Ca2MoN3 (P-1)

The starting structure is a guess, made by putting other elements into another crystal's structure, and relaxing or resizing it with learned potentials.

We optimised the atoms and lattice with plane-wave HSE06 in our DFT code, keeping the symmetry. For comparison we relaxed it with r2SCAN (our DFT code), the machine-learned potential MACE-MPA-0+D3(BJ) and r2SCAN+D3(BJ) (our DFT code).

Computing times, on virtual CPUs of a shared AMD EPYC server
Method | k-points | One run
HSE06 (our DFT code) | 6×5×5 | 67 s on 4 CPUs
HSE06 (VASP) | 3×3×3 | not given
r2SCAN (our DFT code) | 6×5×5 | 1.8 min on 1 CPU
r2SCAN+D3(BJ) (our DFT code) | 6×5×5 | 55 s on 1 CPU
MVS (VASP) | 6×5×5 | not given
MACE-MPA-0+D3(BJ) | n/a | under 1 s on 1 CPU
One run is the wall time to compute the 12-atom cell from scratch, at fixed geometry with those k-points, plus any analysis of its bands, orbitals and charges, which differs between methods. Semilocal runs correct the energies, forces and stresses of HSE06 (VASP) for a coarse k-mesh, and a single run's time leaves them out.

The crystal is triclinic (P-1). Its primitive cell in POSCAR format:
Ca2MoN3
1.0
5.7762 0.0155 0.0102
2.6695 5.2766 0.0066
2.4407 0.9809 5.9336
N Ca Mo
6 4 2
Direct
0.0777 0.3731 0.7596
0.9223 0.6269 0.2404
0.313 0.8835 0.4938
0.687 0.1165 0.5062
0.4253 0.8192 0.9342
0.5747 0.1808 0.0658
0.0865 0.195 0.1894
0.9135 0.805 0.8106
0.3462 0.5591 0.2892
0.6538 0.4409 0.7108
0.3458 0.062 0.6977
0.6542 0.938 0.3023

Ca has 6 N at 2.36 to 2.98 Å; Mo has 4 N at 1.79 to 2.03 Å.

Property | HSE06 | r2SCAN | MACE-MPA-0+D3(BJ) | r2SCAN+D3(BJ)
Band gap (eV) | 1.86 | 1.17 | n/a | 1.15
Formation energy (eV/atom) | −0.914 | −1.100 | −1.023 | −1.145
Volume per atom (Å³) | 15.04 | 15.05 | 14.44 | 14.82
Bulk modulus (GPa) | n/a | n/a | 85 | n/a
Harmonic-mean electron mass (m_e) | n/a | 0.944 | n/a | 0.928
Shear modulus (GPa) | n/a | n/a | 29 | n/a

In HSE06 the gap is indirect.

At 0 K, PBEsol in our DFT code finds no imaginary vibration at the zone centre.